Relaxed structures: Pt3Fe on amorphous Al2O3

The learned potential PET-MAD made the oxide and the electrode by melting and quenching. DFT then relaxed the atoms toward forces of 0.1 eV/Å.

A periodic stack of oxide and electrode (Al58Fe21O87Pt64), relaxed in r2SCAN:
230
Lattice="10.5 0 0 0 10.5 0 0 0 26.9234" pbc="T T T"
O 10.031 10.002 0
O 7.486 8.235 0.195
Al 9.835 3.145 0.518
O 1.874 5.781 0.565
O 6.871 5.431 0.76
Al 0.226 6.193 0.771
O 1.126 3.075 1.138
O 4.024 4.38 1.24
O 8.995 1.736 1.36
O 6.332 2.88 1.417
O 9.79 4.771 1.421
O 2.553 9.435 1.438
Al 9.917 0.203 1.647
O 6.529 0.056 1.677
Al 4.728 10.208 1.707
O 3.825 1.437 1.769
O 5.371 8.432 1.906
Al 7.148 8.848 1.856
Al 7.336 1.556 1.982
Al 2.775 5.411 1.993
O 0.249 7.574 1.956
Al 4.69 2.934 2.125
O 0.851 0.905 2.31
O 8.889 9.457 2.431
Al 6.902 5.71 2.507
Al 1.792 8.26 2.498
O 7.71 7.284 2.714
O 3.023 7.038 2.758
Al 1.243 2.721 2.892
Al 2.481 0.346 2.968
Al 9.491 4.576 3.168
Al 4.706 7.486 3.227
Al 9.368 7.76 3.185
O 5.359 5.829 3.334
O 7.768 4.415 3.353
O 2.052 4.53 3.369
O 4.087 10.181 3.498
O 7.413 1.709 3.698
O 10.27 3.15 3.85
O 5.204 3.257 3.782
O 9.892 6.086 3.83
O 1.475 9.412 3.804
O 2.299 1.839 3.983
Al 6.958 3.277 4.5
O 5.255 8.241 4.685
Al 4.757 4.668 4.812
O 9.759 8.228 4.905
O 9.632 0.543 5.077
Al 2.251 5.125 5.132
Al 0.26 9.645 5.086
Al 7.82 0.819 5.19
Al 4.773 9.99 5.202
O 3.725 6.134 5.304
Al 10.003 2.291 5.432
O 6.373 0.072 5.607
O 3.329 3.801 5.638
Al 9.925 6.53 5.554
Al 2.679 2.193 5.653
O 6.237 4.397 5.739
O 8.242 2.582 5.769
O 0.958 5.819 6.029
O 3.546 0.751 6.084
Al 4.621 7.427 6.103
O 1.018 2.481 6.303
O 8.563 5.875 6.285
O 3.941 8.912 6.636
O 1.179 9.612 6.553
Al 7.074 5.399 6.949
O 5.889 6.741 7.071
Al 2.795 10.076 7.229
Pt 8.719 3.464 7.901
Fe 0.647 2.938 8.16
Fe 0.275 9.441 8.169
Pt 1.174 5.518 8.266
Pt 8.286 9.218 8.312
Pt 9.544 1.032 8.591
Fe 6.416 7.476 8.666
Pt 6.961 1.731 8.849
Pt 1.754 0.795 9.113
Pt 4.358 1.479 9.073
Pt 5.9 9.874 9.135
Pt 9.792 7.229 9.239
Pt 2.681 3.484 9.304
Pt 1.822 8.129 9.436
Pt 5.392 3.873 9.518
Pt 7.504 5.452 9.467
Pt 3.548 5.972 9.53
Pt 9.929 4.339 9.978
Fe 5.114 7.782 10.182
Pt 3.608 9.751 10.45
Pt 10.064 9.705 10.585
Fe 1.116 6.079 10.679
Pt 7.597 8.187 10.729
Pt 10.473 1.91 10.94
Pt 7.647 0.343 11.124
Pt 7.473 3.002 11.183
Pt 5.412 5.77 11.521
Pt 5.214 1.329 11.646
Pt 2.528 1.436 11.722
Fe 4.115 3.584 11.685
Pt 1.627 3.996 11.822
Pt 9.275 6.285 11.794
Pt 3.1 7.247 11.766
Pt 0.63 8.11 12.343
Fe 9.53 3.83 12.377
Pt 5.477 9.246 12.437
Fe 9.015 1.493 12.822
Fe 0.488 0.283 12.927
Fe 7.104 7.377 12.948
Pt 7.343 4.932 13.004
Pt 8.786 9.339 13.081
Pt 2.761 9.624 13.079
Fe 3.397 5.142 13.191
Fe 0.401 5.411 13.523
Fe 3.05 2.824 13.729
Pt 5.579 3.011 13.705
Pt 6.901 0.622 13.878
Pt 4.89 7.093 13.898
Pt 0.504 2.727 13.998
Fe 4.352 0.832 14.086
Pt 2.173 7.2 14.307
Pt 9.028 6.887 14.435
Pt 8.279 3.037 14.541
Pt 0.306 9.072 14.885
Pt 2.014 0.669 15.088
Pt 7.006 8.678 15.143
Pt 9.43 0.772 15.265
Pt 2.087 4.714 15.26
Pt 4.741 4.861 15.298
Fe 10.012 4.764 15.501
Pt 3.892 9.202 15.519
Pt 7.362 5.224 15.705
Fe 5.678 0.359 15.912
Pt 3.713 2.506 16.202
Pt 0.085 7.002 16.537
Pt 6.278 2.903 16.639
Pt 1.043 2.68 16.677
Pt 5.425 7.048 16.699
Pt 2.755 7.028 16.875
Fe 8.973 9.3 16.909
Fe 8.016 7.201 17.034
Pt 8.973 3.042 17.177
Pt 7.633 0.871 17.536
Pt 1.203 9.164 17.578
Fe 2.487 0.805 17.719
Pt 6.552 9.103 17.829
Pt 10.256 0.753 17.86
Pt 1.392 5.034 17.934
Pt 4.075 4.955 17.987
Pt 4.95 1.032 18.123
Pt 3.804 9.123 18.069
Pt 6.718 5.179 18.24
Pt 9.329 5.38 18.234
Fe 2.739 2.89 18.465
Fe 9.613 7.988 18.537
O 3.715 8.135 19.951
Al 2.683 5.353 20.077
O 2.592 3.494 20.197
O 6.899 4.736 20.323
Al 8.66 4.183 20.362
Al 5.224 8.907 20.446
O 9.387 8.052 20.452
O 6.798 9.839 20.514
O 8.088 2.406 20.744
O 6.251 7.402 20.709
O 1.6 6.654 20.848
O 10.333 3.45 20.942
Al 7.735 8.374 20.962
Al 5.747 5.753 21.122
Al 7.08 0.993 21.181
O 0.531 1.123 21.221
Al 1.499 2.763 21.347
O 3.962 5.626 21.374
Al 10.429 6.95 21.438
Al 2.949 7.893 21.528
O 9.361 5.534 21.632
Al 9.506 1.855 21.689
O 5.587 1.384 21.913
O 4.486 9.195 22.041
O 1.793 9.111 22.088
O 8.526 0.392 22.189
O 2.585 1.642 22.336
Al 1.45 0.273 22.417
O 1.659 4.283 22.563
Al 10.366 4.408 22.646
O 7.698 8.285 22.727
Al 4.232 1.922 22.797
O 6.169 5.667 22.905
Al 3.164 5.102 23.063
O 9.918 2.728 23.213
O 4.446 3.632 23.205
O 2.877 7.131 23.211
O 0.1 7.295 23.259
Al 6.625 7.217 23.645
Al 5.119 9.781 23.565
Al 8.364 9.823 23.635
Al 1.442 8.418 23.746
Al 6.012 4.159 23.88
O 7.389 3.03 23.959
O 0.73 10.23 23.982
O 6.702 10.36 24.067
O 4.262 0.753 24.21
O 9.72 4.98 24.277
O 5.221 8.104 24.288
Al 9.394 6.734 24.598
Al 7.194 1.413 24.746
Al 9.163 3.307 24.706
O 3.277 5.412 24.833
O 9.083 8.66 24.759
O 8.852 0.834 24.867
Al 3.746 7.188 24.939
O 7.518 6.571 25.015
O 2.454 8.46 25.344
Al 0.046 0.568 25.453
O 5.684 4.393 25.61
O 0.149 2.487 25.85
Al 4.49 1.363 25.899
O 6.155 1.89 26.036
O 3.43 2.846 26.093
O 1.767 0.641 26.226
O 8.447 3.513 26.349
Al 4.044 4.771 26.311
O 9.942 6.972 26.34
O 4.727 6.651 26.405
Al 6.521 6.767 26.544
Al 9.101 8.564 26.48
Al 1.835 2.355 26.624
Al 2.696 9.702 26.619
Al 6.767 3.717 26.836
O 4.352 10.3 26.754

A periodic stack of oxide and electrode (Al58Fe21O87Pt64), relaxed in r2SCAN:
230
Lattice="10.5 0 0 0 10.5 0 0 0 27.6517" pbc="T T T"
O 6.495 3.521 0.28
Al 3.134 6.028 0.258
O 9.266 4.752 0.386
Al 0.66 0.675 0.451
O 6.555 6.006 0.488
O 4.33 1.475 0.648
Al 6.09 1.834 0.552
O 3.801 4.292 0.571
Al 3.841 10.244 0.807
Al 3.115 2.738 0.941
O 2.03 10.002 0.864
O 1.392 6.062 0.96
Al 7.598 4.715 1.106
Al 1.405 8.046 1.099
Al 5.998 7.627 1.208
O 10.094 8.329 1.167
O 4.329 6.81 1.537
Al 10.423 5.402 1.615
O 5.234 9.495 1.624
O 10.457 1.544 1.723
O 6.525 1.444 2.205
O 2.61 2.551 2.644
O 9.306 6.39 2.579
O 6.929 7.763 2.684
O 2.181 7.856 2.736
Al 6.546 10.158 2.719
O 0.463 4.231 2.812
O 7.618 4.285 2.811
O 8.306 9.962 2.791
Al 0.79 2.479 2.875
Al 9.022 8.258 2.924
Al 3.576 6.717 3.161
Al 6.896 2.736 3.409
O 2.975 5.146 3.714
O 10.37 9.246 3.757
Al 9.393 0.372 4.003
Al 8.354 5.689 3.977
Al 3.352 3.388 4.125
O 5.264 3.053 4.165
Al 1.287 8.394 4.158
O 0.349 1.485 4.254
O 8.165 1.863 4.254
O 6.064 9.701 4.329
Al 1.021 5.04 4.391
O 4.534 7.456 4.521
Al 6.451 7.751 4.471
O 8.47 7.571 4.6
O 6.722 5.901 4.841
O 9.704 5.02 4.954
O 1.143 6.788 4.956
O 1.742 3.538 5.124
O 2.436 9.282 5.125
O 3.596 1.77 5.549
Al 0.81 2.171 5.817
O 9.08 0.226 5.886
Al 5.186 2.497 5.918
Al 3.687 8.222 5.877
Al 2.929 0.232 6.074
Al 8.26 1.944 6.07
Al 6.09 10.043 6.061
O 6.447 1.283 6.298
O 7.708 3.692 6.288
O 6.829 8.434 6.305
Al 6.601 5.058 6.4
Al 8.473 7.732 6.391
O 4.382 9.74 6.548
O 9.887 2.77 6.598
O 5.064 4.114 6.593
Al 9.368 4.522 6.648
O 1.286 0.633 6.666
O 10.187 8.307 6.748
Al 0.945 6.977 6.762
O 2.682 7.328 7.016
O 8.18 6.071 7.123
Al 10.233 10.159 7.163
O 0.378 5.391 7.306
Pt 5.187 5.043 8.532
Fe 3.226 6.785 8.722
Fe 1.209 5.081 8.99
Fe 7.496 6.094 8.992
Pt 9.101 0.918 9.077
Pt 7.543 9.164 9.1
Pt 5.475 7.604 9.237
Pt 6.528 1.142 9.388
Pt 3.93 0.883 9.573
Pt 2.491 3.085 9.574
Pt 7.579 3.721 9.585
Pt 1.262 0.71 9.706
Pt 10.125 9.135 9.651
Pt 10.332 3.085 9.769
Pt 3.322 8.903 10.045
Pt 1.244 7.225 10.066
Pt 9.581 5.544 10.285
Pt 5.04 3.073 10.454
Pt 3.014 5.38 10.762
Fe 5.647 9.803 10.841
Fe 7.607 7.298 10.862
Pt 5.754 5.529 11.037
Pt 8.146 1.986 11.443
Fe 5.596 7.979 11.736
Pt 8.23 9.779 11.65
Pt 9.797 7.698 11.915
Pt 1.323 9.568 11.898
Pt 1.849 2.196 11.961
Pt 3.754 0.24 12.197
Pt 10.051 3.545 12.445
Pt 7.968 5.194 12.429
Pt 3.158 7.578 12.436
Pt 1.012 5.747 12.549
Fe 6.24 3.053 12.689
Pt 3.91 3.987 12.801
Pt 6.368 0.588 12.934
Pt 10.151 0.762 12.998
Pt 7.478 7.681 13.491
Pt 5.176 6.283 13.701
Pt 5.046 9.052 13.909
Pt 0.842 7.994 14.035
Fe 1.933 1.151 14.142
Fe 9.506 6.267 14.113
Pt 4.449 1.844 14.248
Pt 8.178 2.122 14.231
Fe 2.609 9.69 14.173
Fe 8.341 10.007 14.212
Pt 1.533 3.759 14.258
Pt 6.853 4.396 14.69
Fe 9.461 4.309 14.82
Pt 2.683 6.2 14.789
Fe 9.135 8.291 15.323
Pt 0.316 10.164 15.41
Pt 4.356 4.322 15.532
Pt 10.491 2.243 15.827
Fe 4.398 7.722 15.908
Pt 6.748 8.682 16.02
Pt 4.131 10.313 16.121
Pt 2.685 2.201 16.229
Fe 2.272 8.571 16.204
Pt 8.027 6.152 16.268
Pt 0.373 6.678 16.266
Pt 8.012 0.582 16.479
Pt 5.816 2.28 16.536
Fe 8.138 3.162 16.517
Fe 1.911 4.566 16.627
Fe 2.966 6.473 17.203
Pt 10.076 4.383 17.415
Pt 5.45 6.065 17.367
Fe 9.624 8.901 17.374
Fe 10.223 0.631 17.683
Pt 2.021 -0.001 18.109
Pt 5.885 10.476 18.147
Fe 3.981 1.488 18.197
Pt 3.903 4.012 18.199
Pt 4.003 8.515 18.276
Pt 1.486 2.575 18.535
Pt 7.098 7.927 18.476
Pt 1.307 7.995 18.491
Pt 9.467 6.697 18.613
Pt 8.775 2.461 18.727
Pt 7.469 4.853 18.692
Pt 1.648 5.287 18.999
Pt 8.343 10.306 19.001
Pt 6.055 2.622 19.099
Al 0.292 0.532 20.129
O 3.947 8.455 20.476
O 0.689 2.199 20.586
O 6.917 7.1 20.727
O 9.259 10.37 20.878
Al 6.465 5.016 21.04
O 2.234 5.131 20.985
O 1.019 9.624 20.984
O 6.176 3.229 21.168
Al 5.287 7.616 21.241
Al 2.551 8.952 21.392
O 4.886 5.806 21.464
Al 0.894 6.176 21.48
O 9.909 7.205 21.524
Al 9.945 9.057 21.883
Al 8.169 7.036 21.961
Al 0.809 3.067 22.123
Al 3.591 4.654 22.114
O 2.009 7.445 22.184
O 7.233 0.835 22.501
O 2.544 3.122 22.524
O 5.628 8.851 22.49
O 7.5 5.516 22.631
Al 6.082 2.265 22.703
O 0.335 4.831 22.653
O 8.334 8.572 22.794
O 2.892 9.964 22.851
O 10.225 2.087 23.089
O 4.832 3.674 23.273
O 4.768 1.123 23.442
Al 8.601 1.622 23.412
Al 7.202 9.781 23.4
O 0.174 9.444 23.486
Al 4.57 9.736 23.601
O 7.463 2.962 23.723
O 3.299 5.562 23.695
Al 3.544 2.357 23.779
Al 2.568 7.102 23.8
Al 1.558 10.447 23.95
Al 7.465 4.632 24.211
Al 0.188 5.245 24.355
O 8.438 0.319 24.64
O 2.064 1.486 24.589
O 0.947 6.855 24.565
O 3.656 8.26 24.561
Al 4.4 4.76 24.84
O 6.035 9.63 24.777
O 9.025 5.046 25.008
Al 0.138 8.432 24.967
O 3.517 3.29 25.388
O 6.134 4.79 25.403
O 1.526 9.491 25.519
O 0.775 4.136 25.672
Al 1.904 2.757 25.83
O 9.384 8.02 26.002
Al 3.024 8.758 26.119
Al 8.532 0.934 26.276
O 9.105 2.502 26.345
Al 9.605 4.082 26.422
O 4.131 5.818 26.382
Al 6.118 9.708 26.508
O 4.344 9.685 26.83
O 6.849 0.78 26.993
Al 5.479 4.892 27.189
O 9.685 10.468 27.247
O 2.517 7.7 27.369
O 1.782 2.103 27.471
Al 9.005 8.774 27.48
O 7.126 8.644 27.576

A periodic stack of oxide and electrode (Al58Fe21O87Pt64), relaxed in r2SCAN:
230
Lattice="10.5 0 0 0 10.5 0 0 0 27.2237" pbc="T T T"
O 4 5.235 0.011
O 4.586 2.296 0.142
O 6.824 3.887 0.247
O 10.25 7.26 0.201
Al 5.857 8.565 0.31
O 5.992 10.279 0.325
Al 5.135 3.96 0.487
O 0.392 1.565 0.708
O 7.578 8.067 0.747
Al 0.601 3.336 0.893
Al 2.486 5.203 0.965
Al 5.714 1.218 1.157
O 4.356 8.269 1.174
O 0.623 9.427 1.246
Al 7.906 3.458 1.522
O 2.209 3.571 1.698
O 7.385 1.719 1.847
O 9.667 3.837 1.823
O 1.706 6.458 1.934
Al 0.359 7.724 1.94
Al 0.798 0.462 2.088
O 4.79 3.991 2.259
Al 7.709 7.656 2.5
O 6.111 6.871 2.609
O 9.3 6.867 2.618
O 4.716 1.344 2.652
Al 3.394 2.708 2.722
O 2.291 0.937 2.842
O 7.569 4.652 2.775
Al 4.541 7.708 2.787
Al 8.096 0.542 2.989
O 9.877 0.501 3.111
Al 5.889 5.146 3.057
O 7.555 9.334 3.187
Al 9.349 5.125 3.279
Al 3.726 0.2 3.591
O 3.746 6.342 3.567
Al 1.945 6.424 3.737
O 0.991 8.003 3.782
O 4.307 9.053 3.953
O 0.517 5.281 4.07
O 2.898 3.156 4.399
O 8.005 1.086 4.667
O 5.756 5.145 4.763
Al 9.922 0.591 4.923
O 7.618 7.251 4.875
O 8.72 4.7 5.033
Al 7.651 8.961 4.992
O 10.436 2.264 5.104
O 3.804 0.737 5.243
Al 0.335 8.605 5.34
O 9.286 9.45 5.332
Al 1.46 3.026 5.54
Al 7.267 5.674 5.516
Al 4.154 5.82 5.481
O 2.356 6.138 5.53
O 1.052 10.251 5.562
Al 3.952 2.516 5.808
Al 4.745 9.028 5.789
O 6.348 9.908 5.793
Al 0.704 5.704 5.851
Al 9.358 3.386 6.043
O 4.939 7.305 6.141
Al 7.009 1.199 6.164
O 5.643 2.317 6.389
O 10.473 7.189 6.378
O 4.112 4.267 6.467
Al 2.429 0.319 6.567
O 0.442 4.149 6.566
O 2.396 2.104 6.689
O 8.283 2.307 6.861
O 3.513 9.47 6.97
O 6.956 4.91 7.062
Al 5.559 3.858 7.433
Fe 10.026 7.202 8.225
Pt 7.138 9.371 8.238
Pt 5.527 7.269 8.338
Pt 8.06 1.341 8.75
Pt 9.81 9.693 8.725
Fe 3.842 9.358 8.813
Pt 7.363 5.206 9.084
Pt 1.501 8.183 9.072
Pt 1.72 0.336 9.194
Pt 5.519 0.736 9.241
Pt 4.562 4.975 9.52
Fe 9.899 5.642 9.579
Pt 1.174 3.036 9.653
Fe 3.673 7.444 9.811
Pt 8.236 7.651 9.816
Pt 3.775 2.511 9.911
Pt 1.86 5.637 9.854
Fe 6.322 3.006 9.988
Pt 8.971 3.331 10.149
Fe 10.15 1.158 10.235
Pt 5.711 9.021 10.734
Fe 5.927 6.656 10.763
Pt 8.105 10.295 10.814
Pt 3.623 0.066 11.123
Pt 10.266 7.17 11.541
Fe 1.593 1.509 11.578
Pt 7.984 5.438 11.586
Pt 2.097 8.312 11.645
Pt 2.605 3.856 11.903
Pt 3.701 6.192 11.926
Pt 7.084 1.904 11.987
Pt 0.015 4.516 12.024
Pt 0.006 9.939 11.969
Pt 5.417 3.923 12.157
Pt 7.76 8.046 12.441
Pt 9.742 1.938 12.569
Fe 5.738 0.039 12.823
Pt 4.323 8.513 13.07
Pt 3.954 1.895 13.201
Pt 5.838 6.301 13.398
Pt 1.45 6.205 13.547
Pt 2.247 10.249 13.485
Pt 8.048 3.774 13.592
Pt 8.171 10.455 13.658
Pt 1.314 2.698 13.922
Pt 10.065 8.296 13.962
Fe 3.726 4.853 14.11
Fe 10.188 4.592 14.548
Fe 0.08 0.519 14.601
Pt 8.196 6.32 14.667
Pt 6.437 8.589 14.708
Pt 6.129 1.69 14.794
Fe 4.5 10.357 14.768
Pt 3.358 7.154 15.14
Pt 6.018 4.345 15.175
Fe 3.936 3.052 15.485
Pt 2.418 1.131 15.748
Pt 1.412 8.988 15.746
Pt 1.902 4.541 15.809
Pt 8.576 1.311 15.871
Pt 0.175 6.631 15.985
Fe 0.188 2.669 16.162
Pt 8.462 3.9 16.247
Pt 8.781 8.897 16.176
Fe 5.859 6.657 16.292
Fe 4.148 5.176 16.528
Fe 6.562 10.308 16.451
Pt 4.514 8.828 16.799
Fe 4.596 0.907 16.942
Pt 0.12 0.194 17.282
Pt 8.416 6.31 17.339
Pt 2.174 7.289 17.69
Pt 6.65 2.067 17.829
Pt 4.23 3.091 17.943
Pt 0.118 4.624 17.853
Pt 6.435 4.674 17.996
Pt 2.623 10.178 17.974
Pt 1.719 2.331 18.06
Pt 6.827 8.201 18.055
Fe 2.518 4.859 18.245
Pt 9.364 2.307 18.348
Pt 4.651 6.649 18.442
Pt 8.182 10.392 18.353
Fe 5.608 10.347 18.55
Pt 10.108 6.904 19.098
Al 7.352 3.785 20.106
O 2.218 4.892 20.243
O 8.876 2.942 20.338
O 4.021 7.48 20.42
O 5.377 10.236 20.414
Al 2.501 6.593 20.515
O 1.019 7.578 20.567
O 0.886 2.169 20.975
O 6.089 2.709 20.999
O 2.654 9.985 21.047
Al 4.252 9.072 21.113
Al 8.807 6.594 21.151
Al 1.072 9.167 21.235
O 10.291 10.342 21.184
Al 6.339 0.932 21.289
O 3.284 2.502 21.28
Al 1.819 3.617 21.326
O 7.62 5.218 21.274
Al 9.652 1.701 21.351
O 8.036 0.708 21.542
Al 2.216 1.115 21.57
O 8.197 8.152 21.579
Al 4.681 3.326 21.868
O 4.881 5.078 22.003
Al 8.798 9.679 21.985
O 2.553 6.521 22.376
O 9.852 6.237 22.631
Al 6.558 5.055 22.669
O 4.564 8.531 22.787
O 5.632 0.639 22.878
Al 4.295 6.622 22.949
O 0.962 8.709 22.948
O 9.8 2.353 23.075
O 1.747 3.77 23.138
Al 0.983 6.957 23.052
O 1.67 0.829 23.231
O 6.931 3.509 23.448
O 4.489 3.077 23.639
O 6.196 6.506 23.576
O 9.232 9.934 23.697
Al 5.827 1.931 24.123
Al 0.951 2.285 24.074
Al 8.475 2.926 24.117
Al 0.519 10.092 24.06
Al 4.991 9.757 24.159
Al 3.134 4.015 24.288
Al 9.456 5.898 24.37
O 3.757 5.711 24.553
O 0.63 6.386 24.725
O 6.705 9.266 24.708
O 7.517 1.545 24.839
O 9.148 4.313 24.889
Al 6.791 7.494 24.867
Al 8.123 10.387 25.009
O 4.696 0.836 25.082
O 0.182 1.135 25.216
O 8.482 7.165 25.275
O 3.968 8.673 25.279
O 2.446 2.761 25.367
O 0.969 9.238 25.568
Al 4.061 6.714 26.041
Al 3.477 1.495 26.166
O 5.768 7.208 26.279
Al 2.579 9.025 26.278
Al 0.905 6.433 26.429
O 9.066 9.874 26.443
Al 0.395 0.127 26.695
O 2.45 7.231 26.668
O 2.498 0.211 26.846
Al 8.894 8.14 26.797
O 1.091 4.792 27.094

A periodic stack of oxide and electrode (Al58Fe21O87Pt64), relaxed in r2SCAN:
230
Lattice="10.5 0 0 0 10.5 0 0 0 27.9711" pbc="T T T"
Al 3.602 1.631 0.213
O 4.501 3.173 0.201
O 4.917 0.328 0.498
Al 9.173 5.718 0.496
O 5.536 7.917 0.506
Al 2.021 5.855 0.554
O 8.64 3.998 0.736
Al 4.269 9.194 0.689
Al 9.584 10.038 0.703
Al 6.109 3.6 0.81
Al 6.622 0.403 0.892
O 9.753 1.241 1.007
O 7.036 2.103 0.971
O 0.334 5.489 1.014
O 7.99 6.776 1.02
O 2.268 7.478 1.208
O 0.94 9.751 1.249
Al 1.103 1.191 1.562
Al 8.78 2.514 1.772
O 5.697 5.123 1.765
Al 6.46 6.863 1.752
O 2.929 1.699 2.022
O 2.497 4.921 2.127
O 9.159 9.257 2.178
O 3.824 9.307 2.4
O 0.288 2.862 2.492
Al 0.754 4.581 2.541
O 6.565 10.134 2.512
Al 4.162 5.132 2.779
Al 2.914 7.852 2.836
Al 0.193 9.323 3.166
O 0.793 0.486 3.313
O 7.988 2.466 3.314
O 4.249 6.787 3.283
O 6.878 7.647 3.318
Al 7.885 9.227 3.41
Al 5.039 9.975 3.529
Al 3.569 2.29 3.552
O 1.471 8.157 3.835
O 4.976 1.228 3.874
O 10.34 5.076 3.879
O 4.408 3.848 3.957
Al 0.579 2.014 4.08
Al 6.735 1.718 4.238
O 9.377 8.92 4.449
O 2.134 2.747 4.552
O 7.53 0.209 4.835
Al 5.847 7.396 4.779
O 5.036 8.92 4.875
O 10.102 1.612 5.423
O 2.226 5.836 5.384
Al 9.938 5.123 5.541
Al 1.356 7.317 5.452
O 6.362 2.827 5.589
O 5.667 5.787 5.574
Al 5.076 4.106 5.731
Al 2.194 4.149 5.802
Al 8.818 0.539 5.972
O 10.197 6.834 5.955
O 7.386 7.498 5.989
Al 9.011 8.132 5.969
O 8.357 4.768 6.245
O 0.502 3.891 6.339
O 3.644 3.746 6.688
O 1.602 8.543 6.739
Al 7.52 3.291 6.844
Al 7.008 5.95 6.861
O 9.427 9.625 6.881
Al 10.416 2.355 7.116
O 8.551 1.915 7.195
O 0.896 0.9 7.526
O 6.327 4.359 7.599
Al 0.55 9.654 7.741
Fe 2.441 7.684 8.186
Pt 4.529 8.826 8.678
Pt 3.218 3.353 8.912
Pt 9.095 5.862 8.997
Pt 1.439 5.705 9.13
Pt 6.529 7.111 9.096
Fe 1.583 1.374 9.197
Pt 0.182 3.489 9.342
Pt 8.225 9.142 9.357
Fe 3.683 0.893 9.474
Fe 6.047 4.666 9.454
Pt 5.689 2.242 9.638
Pt 3.987 6.112 9.578
Pt 0.124 7.924 9.597
Pt 8.157 1.387 9.84
Pt 2.257 9.477 9.873
Pt 10.281 10.474 10.321
Pt 6.115 10.171 10.378
Pt 8.223 3.919 10.595
Fe 8.358 7.33 10.922
Fe 4.33 8.252 10.983
Pt 2.66 2.327 11.251
Fe 6.658 5.873 11.3
Pt 4.904 3.91 11.563
Pt 2.283 4.877 11.571
Pt 10.153 5.637 11.573
Pt 10.265 2.369 11.676
Pt 2.027 7.504 11.718
Pt 3.899 0.016 11.859
Fe 5.939 1.581 12.01
Fe 4.618 6.333 12.035
Fe 7.876 1.906 12.206
Pt 6.488 8.244 12.302
Pt 1.316 0.251 12.425
Pt 10.041 8.532 12.365
Pt 7.032 4.237 13.125
Pt 8.158 10.149 13.31
Pt 8.309 6.615 13.369
Pt 3.93 8.194 13.524
Pt 4.251 2.262 13.736
Pt 1.568 2.864 13.682
Pt 9.59 4.153 13.758
Pt 1.075 6.054 13.818
Pt 3.536 4.82 13.912
Fe 1.546 8.508 13.939
Pt 5.588 10.303 13.939
Fe 9.489 1.64 13.962
Pt 5.683 6.292 14.419
Fe 0.046 10.178 14.378
Pt 2.899 0.087 14.591
Pt 6.853 2.01 14.585
Pt 9.911 7.903 15.12
Pt 7.256 8.437 15.326
Fe 6.691 4.362 15.595
Pt 2.745 6.849 15.741
Fe 3.076 2.704 15.836
Pt 0.841 1.526 15.877
Pt 0.892 4.305 15.877
Pt 8.743 0.155 16.005
Pt 8.861 2.927 16
Pt 8.781 5.662 15.975
Pt 4.567 8.828 16.081
Fe 6.135 0.224 16.337
Pt 4.318 4.792 16.402
Pt 1.47 9.196 16.399
Fe 3.962 0.913 16.7
Pt 5.729 2.626 17.076
Pt 6.343 6.621 17.093
Pt 0.372 6.547 17.444
Fe 9.627 8.715 17.528
Pt 7.608 4.282 18.022
Fe 8.499 6.897 18.13
Pt 7.409 9.393 18.104
Pt 0.085 0.44 18.227
Pt 8.066 1.533 18.24
Pt 2.242 2.154 18.204
Pt 10.294 3.3 18.245
Pt 2.212 4.848 18.158
Fe 2.709 7.46 18.155
Pt 2.858 10.049 18.539
Pt 4.992 8.432 18.663
Pt 5.277 0.602 18.797
Fe 0.913 8.584 18.793
Pt 4.514 5.895 18.92
Pt 4.44 3.237 19.204
O 8.833 6.057 19.728
Al 9.751 4.543 20.371
O 0.477 8.43 20.62
Al 9.705 7.209 20.73
O 0.18 3.047 20.975
O 3.403 3.758 20.995
O 0.22 5.799 21.289
Al 1.917 2.869 21.532
Al 4.62 5.081 21.49
O 6.24 6.101 21.531
O 8.525 0.817 21.599
O 8.414 3.95 21.565
O 8.41 8.073 21.58
O 1.955 1.173 21.839
Al 9.272 2.338 21.84
O 3.389 6.221 22.206
Al 1.144 8.906 22.154
Al 8.626 9.744 22.26
Al 7.174 4.877 22.421
Al 1.645 5.747 22.357
O 2.815 9.293 22.416
Al 6.9 7.493 22.551
O 5.657 4.004 22.734
Al 3.152 0.589 22.924
O 1.668 4.053 22.92
O 10.3 9.686 22.985
O 1.335 7.338 23.171
Al 3.492 7.784 23.195
O 5.273 7.965 23.207
O 7.307 9.297 23.371
O 3.599 2.28 23.514
O 9.544 2.406 23.602
O 7.704 6.165 23.647
Al 5.234 2.81 24.024
O 4.337 10.417 24.064
Al 5.752 9.403 24.155
Al 2.726 3.777 24.398
O 6.682 1.941 24.462
O 10.191 5.353 24.586
Al 10.327 3.583 24.714
Al 10.437 9.654 24.745
Al 8.348 1.672 24.769
O 2.378 5.581 24.813
Al 0.897 6.69 24.928
O 9.994 7.892 24.985
O 3.201 8.101 24.966
Al 8.737 6.524 25.128
O 4.347 3.809 25.241
O 1.419 10.45 25.25
O 8.935 0.023 25.281
O 1.382 2.93 25.317
Al 3.653 9.816 25.737
O 9.013 2.925 25.893
O 5.45 9.201 25.921
Al 3.208 6.615 26.041
O 7.624 7.763 26.041
Al 1.836 1.424 26.159
O 5.006 6.339 26.203
O 3.55 1.062 26.358
Al 8.506 9.22 26.487
O 8.884 5.571 26.697
O 1.467 7.075 26.735
Al 5.977 7.69 26.702
Al 4.706 4.53 26.799
Al 8.177 3.983 26.964
O 6.473 4.219 27.134
O 10.133 9.08 27.26
O 3.187 5.316 27.382
O 3.057 9.162 27.379
O 1.722 1.648 27.893
Al 1.403 8.577 27.873
O 7.838 10.069 27.884
